Relaxed point defects in Y2Te3 (Fddd)

Each is one defect in a periodic cell, named by the atoms that it adds and removes. Nearby atoms may have rearranged, and its site needn't be the most stable one. Unless it was free, the lattice is the bulk crystal's, which may come from another functional.

One Te vacancy (Te35Y24, charge +2), relaxed in r2SCAN+rVV10:
59
Lattice="0 -12.2554 0 0 -6.1277 13.0088 -13.0224 -6.1277 0" pbc="T T T"
Te -7.458 -13.786 0.974
Te -3.358 -7.661 0.995
Y -11.907 -16.843 1.123
Te -3.224 -13.738 1.097
Y -7.578 -10.691 1.068
Te -11.916 -7.664 1.097
Te -7.608 -7.622 1.095
Y -3.295 -4.555 1.064
Te -11.845 -13.757 1.196
Y -1.265 -7.648 2.965
Y -9.48 -13.818 3.087
Y -1.08 -13.819 3.247
Te -5.391 -10.695 3.242
Y -9.741 -7.71 3.236
Te -1.05 -4.637 3.226
Y -5.357 -13.758 3.258
Te -9.784 -10.797 3.254
Te -1.032 -10.672 3.345
Y -5.464 -7.641 3.283
Te -5.447 -4.574 3.253
Te -9.793 -16.845 3.376
Te -3.13 -7.672 5.346
Te -11.931 -20.115 5.419
Te -7.591 -13.813 5.401
Te -3.218 -13.773 5.423
Y -7.576 -10.731 5.41
Te -7.594 -7.654 5.43
Y -3.253 -4.595 5.402
Y -11.949 -17.181 5.492
Y -9.746 -19.955 7.628
Te -5.403 -16.859 7.599
Te -9.807 -16.844 7.568
Y -5.418 -13.784 7.587
Te -9.781 -10.756 7.581
Te -5.425 -10.709 7.595
Te -1.09 -10.63 7.575
Te -1.091 -4.605 7.596
Y -1.328 -7.61 7.81
Te -7.568 -19.91 9.748
Y -7.606 -16.844 9.722
Te -11.954 -13.771 9.683
Te -7.679 -13.79 9.682
Y -7.617 -10.726 9.744
Te -11.971 -19.903 9.758
Y -11.954 -16.836 9.779
Y -3.262 -16.792 9.802
Te -3.239 -13.762 9.757
Y -11.944 -10.711 9.77
Y -3.285 -10.734 9.767
Te -3.389 -7.633 9.899
Y -5.527 -13.761 11.84
Y -9.769 -19.898 11.877
Te -9.765 -16.83 11.907
Te -5.446 -16.823 11.905
Te -9.767 -10.716 11.93
Te -5.456 -10.703 11.913
Te -1.103 -10.719 11.926
Y -1.049 -7.64 11.946
Te -1.069 -16.821 11.958

One Y vacancy (Te36Y23, charge -3), relaxed in r2SCAN+rVV10:
59
Lattice="0 -12.2554 0 0 -6.1277 13.0088 -13.0224 -6.1277 0" pbc="T T T"
Y -7.629 -10.754 1.028
Y -3.217 -4.569 1.026
Y -11.934 -16.853 1.083
Te -11.936 -13.78 1.103
Te -7.614 -13.828 1.092
Te -3.233 -13.751 1.091
Te -11.929 -7.67 1.105
Te -7.574 -7.661 1.096
Te -3.263 -7.662 1.095
Y -5.424 -13.79 3.211
Te -5.41 -10.73 3.241
Y -9.758 -7.656 3.247
Y -1.081 -7.666 3.249
Te -5.433 -4.596 3.241
Te -9.773 -16.856 3.259
Y -9.763 -13.804 3.262
Y -1.083 -13.774 3.262
Te -9.771 -10.73 3.262
Te -1.073 -10.722 3.26
Y -5.418 -7.664 3.276
Te -1.076 -4.592 3.264
Te -11.93 -19.939 5.402
Te -11.931 -13.769 5.405
Te -7.575 -13.799 5.406
Te -3.271 -13.777 5.405
Y -7.58 -10.72 5.424
Te -7.6 -7.668 5.409
Te -3.238 -7.654 5.408
Y -3.264 -4.603 5.426
Y -11.936 -16.854 5.551
Te -9.695 -16.883 7.524
Te -1.149 -10.697 7.533
Te -5.415 -16.852 7.613
Y -5.421 -13.79 7.603
Te -9.738 -10.732 7.581
Te -5.43 -10.727 7.615
Te -1.109 -4.594 7.584
Y -9.822 -19.877 7.66
Y -1.018 -7.704 7.661
Te -11.968 -19.942 9.745
Y -7.718 -16.859 9.74
Te -11.9 -13.762 9.748
Y -3.128 -10.722 9.743
Te -7.563 -19.923 9.759
Y -3.244 -16.861 9.769
Te -7.609 -13.779 9.753
Te -3.231 -13.798 9.753
Y -11.933 -10.723 9.758
Y -7.604 -10.72 9.767
Te -3.279 -7.655 9.757
Y -9.838 -19.854 11.843
Y -1.009 -7.722 11.846
Te -9.761 -16.851 11.932
Te -5.435 -16.851 11.888
Te -1.099 -16.868 11.944
Y -5.421 -13.79 11.907
Te -9.748 -10.708 11.946
Te -5.414 -10.728 11.886
Te -1.083 -10.724 11.931

One Y vacancy (Te36Y23, charge -2, atomic moments summing to 0.6 μB), relaxed in r2SCAN+rVV10:
59
Lattice="0 -12.2554 0 0 -6.1277 13.0088 -13.0224 -6.1277 0" pbc="T T T"
Y -7.637 -10.753 1.029
Y -3.208 -4.571 1.031
Y -11.934 -16.855 1.084
Te -11.936 -13.782 1.1
Te -7.613 -13.827 1.084
Te -3.233 -13.752 1.083
Te -11.928 -7.673 1.1
Te -7.576 -7.659 1.098
Te -3.263 -7.663 1.094
Y -5.424 -13.789 3.203
Te -5.411 -10.726 3.237
Y -9.76 -7.662 3.241
Y -1.082 -7.659 3.241
Te -5.431 -4.597 3.242
Te -9.753 -16.858 3.255
Y -9.758 -13.8 3.255
Y -1.085 -13.778 3.254
Te -9.77 -10.731 3.261
Te -1.09 -10.72 3.257
Y -5.418 -7.663 3.271
Te -1.074 -4.59 3.265
Te -11.933 -19.935 5.398
Te -11.929 -13.773 5.397
Te -7.576 -13.799 5.409
Te -3.268 -13.776 5.407
Y -7.577 -10.719 5.418
Te -7.604 -7.652 5.419
Te -3.236 -7.668 5.421
Y -3.266 -4.602 5.42
Y -11.933 -16.854 5.482
Y -9.822 -19.93 7.643
Te -9.789 -16.875 7.592
Te -5.444 -16.856 7.607
Y -5.421 -13.788 7.601
Te -9.725 -10.76 7.583
Te -5.401 -10.719 7.607
Te -1.057 -10.71 7.594
Y -1.02 -7.654 7.642
Te -1.12 -4.569 7.586
Te -11.966 -19.936 9.726
Te -11.901 -13.772 9.726
Te -3.274 -7.654 9.749
Te -7.57 -19.923 9.751
Y -7.679 -16.857 9.779
Y -3.253 -16.858 9.781
Te -7.609 -13.781 9.754
Te -3.233 -13.795 9.758
Y -11.935 -10.726 9.756
Y -7.592 -10.719 9.78
Y -3.169 -10.72 9.779
Y -9.84 -19.855 11.847
Y -1.004 -7.722 11.849
Te -5.422 -16.856 11.909
Te -1.094 -16.859 11.939
Te -9.771 -16.846 11.912
Y -5.423 -13.788 11.915
Te -9.754 -10.72 11.937
Te -5.425 -10.72 11.91
Te -1.078 -10.732 11.913

One interstitial Te atom (Te37Y24, charge -2), loosely relaxed in r2SCAN+rVV10:
61
Lattice="0 -12.2554 0 0 -6.1277 13.0088 -13.0224 -6.1277 0" pbc="T T T"
Te -3.647 -14.299 0.956
Te -2.197 -11.53 1.048
Y -12.279 -16.823 1.123
Te -7.648 -13.84 1.084
Te -11.969 -13.745 1.105
Y -7.543 -10.773 1.087
Te -3.214 -7.864 1.133
Te -11.945 -7.655 1.075
Te -7.539 -7.707 1.086
Y -3.151 -4.856 1.128
Te -9.791 -16.841 3.146
Y -1.29 -13.583 3.072
Y -5.496 -13.942 3.248
Te -5.377 -10.829 3.242
Te -9.738 -10.724 3.239
Y -9.789 -7.636 3.203
Y -9.785 -13.792 3.258
Y -5.372 -7.748 3.264
Te -5.442 -4.74 3.284
Te -1.023 -4.542 3.272
Y -1.005 -7.599 3.351
Te -0.985 -10.561 3.826
Te -11.92 -19.884 5.371
Te -7.621 -13.818 5.436
Te -3.302 -13.801 5.379
Y -7.524 -10.725 5.371
Te -7.584 -7.663 5.366
Y -3.23 -4.616 5.388
Y -11.699 -16.826 5.522
Te -11.828 -13.713 5.502
Te -3.232 -7.67 5.465
Y -9.737 -19.909 7.542
Te -9.619 -10.724 7.525
Te -1.033 -4.599 7.487
Te -5.412 -16.855 7.577
Y -5.429 -13.789 7.592
Te -5.411 -10.718 7.619
Y -1.034 -7.663 7.626
Te -9.646 -16.822 7.682
Te -0.999 -10.725 7.669
Y -11.759 -10.788 9.575
Te -11.884 -19.888 9.675
Y -3.185 -16.82 9.677
Te -3.22 -13.758 9.706
Te -3.28 -7.616 9.727
Te -7.569 -19.947 9.763
Y -7.531 -16.887 9.8
Y -11.897 -16.835 9.813
Te -11.952 -13.78 9.837
Te -7.587 -13.824 9.778
Y -7.575 -10.761 9.827
Y -3.206 -10.703 9.767
Te -0.832 -16.469 11.464
Y -9.793 -19.961 11.899
Te -9.716 -16.877 11.949
Te -5.369 -16.905 11.901
Y -5.363 -13.844 11.929
Te -5.377 -10.823 11.917
Te -9.79 -10.749 11.929
Te -1.056 -10.625 11.934
Y -1.24 -7.431 12.03

One interstitial Te atom (Te37Y24, charge -1, atomic moments summing to 0.6 μB), relaxed in r2SCAN+rVV10:
61
Lattice="0 -12.2554 0 0 -6.1277 13.0088 -13.0224 -6.1277 0" pbc="T T T"
Te -2.348 -11.693 0.892
Te -3.663 -14.295 0.973
Y -12.164 -16.844 1.114
Te -11.951 -13.754 1.105
Te -7.644 -13.833 1.098
Y -7.568 -10.762 1.101
Te -3.2 -7.881 1.134
Te -11.928 -7.667 1.07
Te -7.538 -7.696 1.097
Y -3.138 -4.883 1.116
Y -1.257 -13.619 3.065
Te -9.774 -16.841 3.169
Y -9.775 -7.639 3.222
Y -5.53 -13.921 3.302
Y -9.786 -13.782 3.266
Te -5.385 -10.825 3.255
Te -9.753 -10.719 3.258
Y -5.374 -7.745 3.277
Y -0.999 -7.592 3.34
Te -5.419 -4.731 3.27
Te -1.016 -4.533 3.269
Te -0.978 -10.573 3.675
Te -11.937 -19.881 5.365
Te -3.284 -13.783 5.371
Y -7.54 -10.716 5.394
Te -7.576 -7.656 5.382
Y -3.222 -4.603 5.398
Y -11.746 -16.819 5.511
Te -7.637 -13.812 5.465
Te -11.845 -13.714 5.498
Te -3.218 -7.667 5.457
Y -9.744 -19.908 7.543
Te -9.642 -10.728 7.547
Te -1.042 -4.585 7.542
Te -9.657 -16.824 7.647
Te -5.398 -16.846 7.588
Y -5.415 -13.779 7.6
Te -5.405 -10.707 7.62
Te -1.013 -10.72 7.64
Y -1.039 -7.651 7.627
Y -11.772 -10.761 9.616
Te -11.889 -19.886 9.681
Y -3.205 -16.823 9.716
Te -3.215 -13.763 9.722
Te -3.274 -7.621 9.748
Te -7.568 -19.934 9.758
Y -7.555 -16.873 9.779
Y -11.891 -16.836 9.79
Te -11.918 -13.772 9.811
Te -7.585 -13.807 9.775
Y -7.565 -10.743 9.824
Y -3.209 -10.709 9.76
Te -0.831 -16.419 11.566
Y -9.781 -19.942 11.901
Te -9.726 -16.86 11.941
Te -5.407 -16.896 11.896
Y -5.379 -13.844 11.926
Te -5.366 -10.818 11.934
Te -9.771 -10.742 11.943
Te -1.045 -10.654 11.922
Y -1.165 -7.506 11.972

One interstitial Y atom (Te36Y25, charge +3), relaxed in r2SCAN+rVV10:
61
Lattice="0 -12.2554 0 0 -6.1277 13.0088 -13.0224 -6.1277 0" pbc="T T T"
Y -3.214 -4.623 1.047
Y -11.795 -16.876 1.098
Te -11.898 -13.815 1.091
Te -7.556 -13.81 1.089
Te -3.217 -13.803 1.084
Y -3.218 -10.751 1.071
Y -7.665 -10.748 1.099
Te -11.903 -7.685 1.097
Te -7.542 -7.687 1.098
Te -3.214 -7.694 1.086
Te -5.395 -4.634 3.206
Te -1.033 -4.609 3.204
Te -9.702 -16.876 3.291
Y -5.459 -13.881 3.294
Y -0.997 -13.857 3.312
Y -9.727 -13.813 3.26
Te -5.367 -10.761 3.254
Te -9.759 -10.75 3.291
Te -1.066 -10.74 3.255
Y -9.723 -7.685 3.251
Y -5.433 -7.642 3.314
Y -0.973 -7.618 3.292
Te -11.893 -19.936 5.433
Te -11.878 -13.803 5.437
Te -7.574 -13.822 5.44
Te -3.23 -13.797 5.39
Te -7.556 -7.689 5.436
Te -3.197 -7.692 5.389
Y -3.213 -4.617 5.403
Y -11.862 -16.87 5.477
Y -7.596 -10.754 5.473
Y -9.725 -19.94 7.619
Te -9.722 -16.859 7.587
Te -5.401 -16.892 7.568
Y -5.379 -13.807 7.6
Te -9.731 -10.767 7.59
Te -1.047 -10.765 7.586
Te -5.389 -10.731 7.58
Y -1.048 -7.69 7.596
Te -1.031 -4.606 7.573
Y -7.597 -16.89 9.697
Y -3.218 -16.873 9.656
Te -11.855 -13.796 9.742
Te -7.598 -13.825 9.743
Y -11.857 -10.731 9.699
Y -3.218 -10.745 9.727
Te -11.934 -19.943 9.762
Te -7.519 -19.935 9.765
Y -11.905 -16.885 9.754
Te -3.202 -13.818 9.775
Y -7.548 -10.739 9.758
Te -3.223 -7.671 9.772
Y -9.729 -19.94 11.909
Te -9.724 -16.858 11.896
Te -5.389 -16.9 11.92
Te -1.046 -16.854 11.917
Y -5.45 -13.763 11.864
Te -9.733 -10.767 11.899
Te -1.049 -10.776 11.926
Te -5.381 -10.722 11.93
Y -0.979 -7.735 11.865

One interstitial Y atom (Te36Y25, charge +2, atomic moments summing to 0.5 μB), relaxed in r2SCAN+rVV10:
61
Lattice="0 -12.2554 0 0 -6.1277 13.0088 -13.0224 -6.1277 0" pbc="T T T"
Y -11.814 -16.873 1.097
Te -11.891 -13.809 1.091
Te -7.561 -13.81 1.089
Te -3.22 -13.805 1.081
Y -3.225 -10.76 1.081
Y -7.644 -10.744 1.099
Te -11.899 -7.684 1.093
Te -7.544 -7.683 1.088
Te -3.187 -7.693 1.066
Y -3.232 -4.608 1.066
Y -9.715 -7.685 3.25
Te -5.414 -4.636 3.24
Te -1.032 -4.612 3.206
Te -9.712 -16.877 3.285
Y -5.43 -13.87 3.27
Y -1.006 -13.863 3.299
Y -9.721 -13.812 3.268
Te -5.369 -10.755 3.268
Te -9.747 -10.75 3.286
Te -1.073 -10.743 3.267
Y -5.407 -7.644 3.281
Y -0.983 -7.619 3.286
Te -11.89 -19.937 5.422
Te -11.883 -13.803 5.436
Te -7.572 -13.822 5.436
Te -3.222 -13.79 5.391
Te -7.562 -7.679 5.425
Te -3.2 -7.695 5.389
Y -3.216 -4.613 5.393
Y -11.868 -16.869 5.479
Y -7.571 -10.745 5.46
Y -9.723 -19.944 7.609
Te -9.734 -16.858 7.597
Te -5.395 -16.897 7.572
Y -5.379 -13.813 7.589
Te -9.723 -10.769 7.589
Te -1.048 -10.766 7.587
Te -5.381 -10.735 7.584
Y -1.057 -7.691 7.606
Te -1.033 -4.606 7.571
Y -7.593 -16.888 9.693
Y -3.214 -16.875 9.666
Te -11.864 -13.8 9.744
Te -7.592 -13.828 9.745
Y -11.868 -10.742 9.706
Y -3.213 -10.747 9.74
Te -11.926 -19.944 9.755
Te -7.524 -19.935 9.76
Y -11.925 -16.875 9.775
Te -3.199 -13.818 9.766
Y -7.547 -10.744 9.755
Te -3.237 -7.672 9.775
Y -9.732 -19.942 11.907
Te -9.716 -16.858 11.899
Te -5.388 -16.905 11.919
Te -1.045 -16.84 11.915
Y -5.433 -13.769 11.871
Te -9.735 -10.768 11.902
Te -1.056 -10.788 11.931
Te -5.387 -10.724 11.931
Y -1.006 -7.733 11.889

Te in place of one Y atom (Te37Y23, charge -1), relaxed in r2SCAN+rVV10:
60
Lattice="0 -12.2554 0 0 -6.1277 13.0088 -13.0224 -6.1277 0" pbc="T T T"
Y -7.623 -10.743 1.039
Y -11.933 -16.877 1.066
Te -11.921 -13.807 1.118
Te -7.603 -13.823 1.09
Te -3.213 -13.78 1.063
Te -11.917 -7.702 1.07
Te -7.562 -7.654 1.095
Te -3.271 -7.661 1.128
Y -3.371 -4.578 1.167
Te -9.716 -16.874 3.194
Y -5.418 -13.761 3.216
Y -1.064 -13.804 3.239
Te -5.398 -10.726 3.243
Y -9.741 -7.691 3.225
Y -9.745 -13.799 3.27
Te -9.77 -10.745 3.273
Te -1.069 -10.741 3.261
Y -5.426 -7.686 3.296
Y -1.069 -7.676 3.261
Te -5.497 -4.593 3.316
Te -1.095 -4.608 3.261
Te -11.906 -19.943 5.384
Y -11.81 -16.878 5.406
Te -11.926 -13.801 5.431
Te -7.56 -13.796 5.417
Te -3.249 -13.777 5.396
Y -7.572 -10.725 5.428
Te -7.594 -7.67 5.412
Te -3.227 -7.658 5.437
Y -3.269 -4.601 5.446
Te -1.32 -10.814 7.24
Te -9.742 -16.857 7.548
Y -9.784 -19.857 7.628
Te -5.415 -16.839 7.621
Y -5.401 -13.774 7.608
Te -9.751 -10.703 7.593
Te -5.408 -10.707 7.633
Te -1.098 -4.613 7.579
Y -1.043 -7.684 7.669
Te -12.894 -16.256 9.644
Te -11.958 -19.848 9.737
Y -7.689 -16.841 9.748
Te -11.657 -13.61 9.71
Y -11.963 -10.538 9.739
Te -7.556 -19.904 9.757
Y -3.254 -16.837 9.782
Te -7.577 -13.768 9.757
Te -3.201 -13.777 9.765
Y -7.605 -10.703 9.764
Y -3.169 -10.698 9.804
Te -3.281 -7.655 9.776
Y -0.989 -7.801 11.813
Y -9.799 -19.832 11.875
Te -1.087 -16.948 11.932
Te -9.756 -16.829 11.928
Te -5.425 -16.849 11.9
Y -5.408 -13.79 11.921
Te -9.784 -10.697 11.9
Te -5.411 -10.71 11.902
Te -1.098 -10.96 12.187

Te in place of one Y atom (Te37Y23, charge -3), loosely relaxed in r2SCAN+rVV10:
60
Lattice="0 -12.2554 0 0 -6.1277 13.0088 -13.0224 -6.1277 0" pbc="T T T"
Y -7.633 -10.744 1.048
Y -11.893 -16.843 1.086
Te -11.923 -13.771 1.121
Te -7.618 -13.82 1.106
Te -3.24 -13.732 1.128
Te -3.263 -7.652 1.118
Te -7.581 -7.648 1.106
Y -3.281 -4.557 1.113
Te -11.915 -7.664 1.158
Y -5.451 -13.79 3.227
Te -1.038 -10.705 3.203
Te -9.812 -16.847 3.328
Y -9.76 -13.804 3.29
Y -1.074 -13.764 3.29
Te -9.769 -10.726 3.289
Te -5.408 -10.731 3.254
Y -5.424 -7.666 3.281
Y -1.076 -7.651 3.252
Y -9.75 -7.645 3.289
Te -5.48 -4.593 3.297
Te -1.074 -4.579 3.307
Te -7.576 -13.803 5.435
Te -3.31 -13.823 5.389
Te -11.946 -13.745 5.431
Te -7.576 -7.691 5.423
Te -3.259 -7.623 5.401
Y -3.26 -4.61 5.448
Te -11.933 -19.907 5.456
Y -7.567 -10.73 5.451
Y -11.983 -16.822 5.665
Te -1.808 -10.902 6.896
Te -9.444 -16.93 7.371
Y -5.418 -13.787 7.641
Te -9.731 -10.732 7.609
Y -1.044 -7.76 7.646
Te -1.084 -4.635 7.607
Y -9.771 -19.888 7.668
Te -5.376 -16.849 7.651
Te -5.464 -10.733 7.67
Te -12.835 -16.298 8.736
Y -2.934 -10.729 9.742
Te -11.93 -19.922 9.758
Te -7.534 -19.924 9.795
Y -7.686 -16.863 9.758
Y -3.219 -16.873 9.796
Te -7.59 -13.784 9.788
Te -3.196 -13.807 9.77
Y -11.939 -10.684 9.761
Y -7.597 -10.715 9.806
Te -3.245 -7.686 9.792
Te -11.739 -13.66 9.966
Te -5.319 -10.723 11.843
Y -9.818 -19.847 11.865
Te -9.751 -16.843 11.929
Te -5.416 -16.841 11.918
Y -5.397 -13.775 11.926
Y -1.012 -7.72 11.931
Te -1.081 -16.866 11.963
Te -9.722 -10.687 11.971
Te -1.082 -10.731 12.143

Te in place of one Y atom (Te37Y23, charge -5), relaxed in r2SCAN+rVV10:
60
Lattice="0 -12.2554 0 0 -6.1277 13.0088 -13.0224 -6.1277 0" pbc="T T T"
Y -11.905 -16.882 1.085
Te -11.926 -13.804 1.13
Te -7.619 -13.801 1.139
Te -3.227 -13.756 1.108
Y -7.612 -10.727 1.082
Te -11.9 -7.708 1.129
Te -3.283 -7.656 1.131
Te -7.585 -7.634 1.116
Y -3.34 -4.523 1.124
Y -5.399 -13.763 3.223
Te -1.034 -10.718 3.207
Y -9.772 -13.836 3.313
Y -1.099 -13.763 3.251
Te -9.766 -10.731 3.303
Te -5.401 -10.698 3.282
Y -1.097 -7.659 3.259
Y -9.78 -7.628 3.294
Y -5.427 -7.626 3.293
Te -5.531 -4.562 3.316
Te -1.096 -4.577 3.31
Te -9.896 -16.859 3.413
Te -11.958 -13.772 5.411
Te -7.566 -13.787 5.431
Te -3.297 -13.8 5.405
Te -7.588 -7.657 5.417
Te -3.277 -7.546 5.37
Y -3.278 -4.57 5.447
Te -11.958 -19.904 5.472
Y -7.566 -10.707 5.47
Y -12.183 -16.831 5.896
Te -2.123 -10.56 6.635
Te -9.526 -16.877 7.45
Y -5.418 -13.804 7.642
Te -9.712 -10.626 7.596
Te -1.127 -4.647 7.602
Y -9.761 -19.841 7.674
Te -5.39 -16.871 7.671
Te -5.494 -10.773 7.691
Y -0.995 -7.84 7.667
Te -12.891 -16.374 9.15
Te -11.494 -13.375 9.509
Y -2.831 -10.798 9.604
Te -7.526 -19.909 9.815
Te -11.88 -19.82 9.786
Y -3.206 -16.952 9.814
Y -7.694 -16.851 9.774
Te -3.195 -13.874 9.771
Te -7.574 -13.783 9.805
Y -7.617 -10.712 9.817
Y -11.986 -10.541 9.77
Te -3.158 -7.728 9.856
Y -0.526 -8.116 11.475
Te -5.307 -10.735 11.799
Y -9.802 -19.825 11.899
Te -1.036 -17.139 11.945
Te -5.417 -16.838 11.937
Y -5.382 -13.768 11.933
Te -9.731 -16.82 11.972
Te -9.729 -10.644 11.993
Te -1.162 -10.95 12.224

Te in place of one Y atom (Te37Y23, charge -2, atomic moments summing to 0.6 μB), relaxed in r2SCAN+rVV10:
60
Lattice="0 -12.2554 0 0 -6.1277 13.0088 -13.0224 -6.1277 0" pbc="T T T"
Y -11.938 -16.839 1.083
Te -11.938 -13.77 1.102
Te -7.604 -13.818 1.104
Te -3.256 -13.745 1.137
Y -7.636 -10.743 1.068
Te -11.95 -7.66 1.144
Te -7.579 -7.656 1.134
Te -3.267 -7.656 1.117
Y -3.233 -4.571 1.09
Te -1.085 -10.701 3.239
Y -1.085 -7.64 3.249
Te -9.773 -16.845 3.254
Y -9.76 -13.793 3.257
Y -5.445 -13.794 3.252
Y -1.09 -13.761 3.301
Te -9.791 -10.723 3.279
Te -5.416 -10.732 3.272
Y -9.77 -7.651 3.273
Y -5.407 -7.67 3.31
Te -5.443 -4.598 3.283
Te -1.066 -4.573 3.284
Te -7.593 -13.794 5.431
Te -3.294 -13.808 5.429
Te -11.933 -13.703 5.385
Y -7.6 -10.727 5.437
Te -7.599 -7.679 5.43
Te -3.219 -7.644 5.435
Te -11.936 -19.876 5.453
Y -11.944 -16.788 5.492
Y -3.25 -4.616 5.45
Te -1.683 -10.779 7.245
Te -9.341 -16.896 7.333
Te -5.398 -16.869 7.643
Y -5.441 -13.807 7.639
Te -9.759 -10.73 7.604
Te -1.089 -4.65 7.608
Y -9.784 -19.909 7.668
Te -5.484 -10.741 7.652
Y -0.927 -7.779 7.686
Te -12.165 -16.505 8.476
Te -11.937 -19.901 9.773
Te -7.545 -19.941 9.789
Y -7.629 -16.878 9.831
Y -3.234 -16.87 9.791
Te -7.619 -13.804 9.794
Te -3.246 -13.797 9.791
Y -7.634 -10.733 9.804
Y -11.959 -10.633 9.769
Te -3.24 -7.67 9.756
Te -11.845 -13.64 9.941
Y -3.26 -10.724 9.859
Y -9.804 -19.851 11.884
Te -9.751 -16.845 11.928
Te -1.124 -10.713 11.946
Y -1.08 -7.7 11.94
Te -5.397 -16.866 11.954
Te -1.108 -16.841 11.957
Y -5.434 -13.801 11.951
Te -9.769 -10.708 11.955
Te -5.472 -10.73 11.967

Y in place of one Te atom (Te35Y25, charge +1, atomic moments summing to 1 μB), loosely relaxed in r2SCAN+rVV10:
60
Lattice="0 -12.2554 0 0 -6.1277 13.0088 -13.0224 -6.1277 0" pbc="T T T"
Y -11.933 -16.9 1.118
Te -11.935 -13.823 1.11
Te -7.646 -13.841 1.123
Te -3.275 -13.819 1.063
Y -7.602 -10.76 1.05
Te -11.941 -7.725 1.104
Te -7.576 -7.679 1.094
Te -3.217 -7.71 1.13
Y -3.255 -4.643 1.052
Y -5.442 -13.839 3.225
Y -1.121 -13.791 3.229
Te -9.805 -10.793 3.227
Te -5.418 -10.778 3.211
Y -9.741 -7.69 3.222
Te -5.44 -4.647 3.211
Te -1.064 -4.638 3.221
Te -9.744 -16.903 3.275
Y -9.803 -13.885 3.287
Te -1.111 -10.758 3.253
Y -5.412 -7.714 3.257
Y -1.017 -7.738 3.291
Te -11.97 -19.975 5.445
Y -11.946 -16.916 5.397
Te -7.624 -13.843 5.425
Te -3.274 -13.832 5.407
Y -11.937 -10.781 5.394
Y -7.532 -10.772 5.389
Te -7.595 -7.709 5.422
Te -3.23 -7.703 5.412
Y -3.327 -4.645 5.389
Y -9.735 -19.936 7.609
Te -9.787 -16.854 7.554
Te -5.408 -16.919 7.599
Y -5.439 -13.839 7.598
Te -9.777 -10.848 7.581
Te -5.447 -10.759 7.598
Te -1.075 -10.78 7.553
Y -1.077 -7.749 7.562
Te -1.074 -4.635 7.579
Te -11.961 -19.965 9.737
Y -11.935 -16.896 9.743
Y -7.629 -16.907 9.719
Te -11.909 -13.822 9.707
Te -3.227 -13.842 9.748
Y -3.242 -10.784 9.733
Te -3.234 -7.692 9.706
Te -7.569 -19.984 9.762
Y -3.3 -16.891 9.821
Te -7.611 -13.84 9.776
Y -11.936 -10.76 9.836
Y -7.566 -10.791 9.809
Y -9.78 -19.961 11.911
Te -9.773 -16.882 11.908
Te -5.456 -16.931 11.905
Te -1.094 -16.883 11.932
Y -5.404 -13.85 11.943
Te -9.754 -10.791 11.934
Te -5.403 -10.758 11.905
Te -1.082 -10.787 11.903
Y -1.069 -7.71 11.914

Y in place of one Te atom (Te35Y25, charge +3), relaxed in r2SCAN+rVV10:
60
Lattice="0 -12.2554 0 0 -6.1277 13.0088 -13.0224 -6.1277 0" pbc="T T T"
Te -11.961 -7.67 1.047
Te -7.636 -7.641 1.044
Y -11.954 -16.848 1.073
Te -11.963 -13.76 1.06
Te -7.648 -13.808 1.07
Te -3.286 -13.756 1.051
Y -7.648 -10.715 1.063
Te -3.289 -7.676 1.053
Y -3.299 -4.583 1.07
Y -1.151 -7.641 3.13
Te -9.785 -16.841 3.243
Y -9.813 -13.799 3.169
Y -5.421 -13.797 3.157
Y -1.109 -13.792 3.217
Te -5.419 -10.732 3.199
Te -1.135 -10.693 3.223
Y -9.801 -7.659 3.201
Y -5.478 -7.649 3.219
Te -5.493 -4.588 3.218
Te -1.065 -4.61 3.224
Te -9.835 -10.747 3.256
Y -12.011 -16.817 5.347
Y -7.564 -10.677 5.322
Te -3.249 -7.679 5.337
Te -11.965 -19.863 5.397
Te -7.643 -13.812 5.379
Te -3.289 -13.771 5.358
Te -7.622 -7.635 5.398
Y -3.283 -4.598 5.362
Y -9.795 -19.902 7.52
Y -9.849 -13.791 7.49
Y -5.365 -13.796 7.548
Te -9.837 -10.746 7.517
Y -1.214 -7.677 7.548
Te -1.111 -4.627 7.546
Te -5.453 -16.858 7.557
Te -9.808 -16.841 7.554
Te -5.474 -10.728 7.564
Te -1.11 -10.724 7.561
Te -11.979 -19.906 9.679
Te -7.606 -19.936 9.679
Y -7.583 -16.919 9.738
Y -3.298 -16.854 9.739
Te -11.962 -13.778 9.686
Te -7.698 -13.808 9.67
Te -3.27 -13.794 9.747
Y -3.291 -10.738 9.716
Te -3.293 -7.667 9.732
Y -12.024 -16.9 9.774
Y -12.049 -10.661 9.763
Y -7.601 -10.676 9.758
Y -9.797 -19.913 11.865
Te -5.461 -16.867 11.905
Te -9.792 -16.84 11.856
Te -1.136 -16.843 11.913
Y -5.451 -13.797 11.919
Te -9.816 -10.732 11.851
Te -5.471 -10.739 11.895
Te -1.128 -10.721 11.903
Y -1.147 -7.655 11.946
